Relaxed crystal structures

Zn2CoO3 (Imm2), relaxed in r2SCAN:
{"group": "Imm2", "cell": {"a": 3.208, "b": 9.648, "c": 4.559}, "sites": [["Zn", "4d", 0, 0.3333, 0], ["Co", "2a", 0, 0, 0.0019], ["O", "2b", 0, 0.5, 0.7498], ["O", "4d", 0, 0.1668, 0.7499]]}

MgZn2O3 (P3m1), relaxed in r2SCAN:
{"group": "P3m1", "cell": {"a": 3.251, "c": 15.484}, "sites": [["Mg", "1b", "1/3", "2/3", 0], ["Mg", "1c", "2/3", "1/3", 0.1662], ["Zn", "1b", "1/3", "2/3", 0.3343], ["Zn", "1c", "2/3", "1/3", 0.5013], ["Zn", "1b", "1/3", "2/3", 0.6685], ["Zn", "1c", "2/3", "1/3", 0.8359], ["O", "1b", "1/3", "2/3", 0.1277], ["O", "1c", "2/3", "1/3", 0.2941], ["O", "1b", "1/3", "2/3", 0.4624], ["O", "1c", "2/3", "1/3", 0.6296], ["O", "1b", "1/3", "2/3", 0.7969], ["O", "1c", "2/3", "1/3", 0.9639]]}

Mg2NiO3 (P-3m1), relaxed in r2SCAN:
{"group": "P-3m1", "cell": {"a": 2.974, "c": 7.211}, "sites": [["Ni", "1a", 0, 0, 0], ["Mg", "2d", "1/3", "2/3", 0.3316], ["O", "1b", 0, 0, 0.5], ["O", "2d", "1/3", "2/3", 0.8326]]}

ZnNi2O3 (P-3m1), relaxed in r2SCAN:
{"group": "P-3m1", "cell": {"a": 2.974, "c": 7.255}, "sites": [["Zn", "1a", 0, 0, 0], ["Ni", "2d", "1/3", "2/3", 0.336], ["O", "1b", 0, 0, 0.5], ["O", "2d", "1/3", "2/3", 0.8288]]}

Mg2VO3 (I4/mmm), relaxed in r2SCAN:
{"group": "I4/mmm", "cell": {"a": 2.999, "c": 12.734}, "sites": [["V", "2a", 0, 0, 0], ["Mg", "4e", 0, 0, 0.3334], ["O", "2b", 0, 0, 0.5], ["O", "4e", 0, 0, 0.169]]}

Mg2TiO3 (P63/mmc), relaxed in r2SCAN:
{"group": "P6_3/mmc", "cell": {"a": 2.917, "c": 15.169}, "sites": [["Ti", "2b", 0, 0, 0.25], ["Mg", "4f", "1/3", "2/3", 0.0806], ["O", "2a", 0, 0, 0], ["O", "4f", "1/3", "2/3", 0.6592]]}

Mg2TiO3 (P31m), relaxed in r2SCAN:
{"group": "P31m", "cell": {"a": 5.078, "c": 7.616}, "sites": [["Ti", "3c", 0.3112, 0, 0], ["Mg", "3c", 0.6646, 0, 0.3397], ["Mg", "1a", 0, 0, 0.6579], ["Mg", "2b", "1/3", "2/3", 0.6613], ["O", "1a", 0, 0, 0.1936], ["O", "2b", "1/3", "2/3", 0.1785], ["O", "3c", 0.3345, 0, 0.5001], ["O", "3c", 0.6644, 0, 0.8165]]}

Mg2TiO3 (P-1), relaxed in r2SCAN:
{"group": "P-1", "cell": {"a": 7.29, "b": 7.832, "c": 7.866, "alpha": 110.42, "beta": 108.6, "gamma": 107.49}, "sites": [["Mg", "2i", 0.0518, 0.1795, 0.4654], ["Mg", "2i", 0.1007, 0.8583, 0.9478], ["Mg", "2i", 0.1492, 0.5499, 0.4124], ["Mg", "2i", 0.2604, 0.9131, 0.3624], ["Mg", "2i", 0.3724, 0.286, 0.3208], ["Mg", "2i", 0.4119, 0.9624, 0.7859], ["Ti", "2i", 0.2251, 0.2594, 0.9031], ["Ti", "2i", 0.3353, 0.5879, 0.8679], ["Ti", "2i", 0.4662, 0.646, 0.2403], ["O", "2i", 0.0314, 0.3317, 0.7235], ["O", "2i", 0.0836, 0.0254, 0.2109], ["O", "2i", 0.1292, 0.7096, 0.6869], ["O", "2i", 0.1963, 0.3897, 0.1685], ["O", "2i", 0.235, 0.0756, 0.629], ["O", "2i", 0.3109, 0.7796, 0.1136], ["O", "2i", 0.3451, 0.4465, 0.5824], ["O", "2i", 0.3933, 0.1336, 0.0509], ["O", "2i", 0.441, 0.8133, 0.525]]}

Mg2TiO3 (R-3m), relaxed in r2SCAN:
{"group": "R-3m", "cell": {"a": 2.916, "c": 45.605}, "sites": [["Ti", "6c", 0, 0, 0.3034], ["Mg", "6c", 0, 0, 0.4196], ["Mg", "6c", 0, 0, 0.1399], ["O", "3a", 0, 0, 0], ["O", "3b", 0, 0, 0.5], ["O", "6c", 0, 0, 0.0602], ["O", "6c", 0, 0, 0.2202]]}
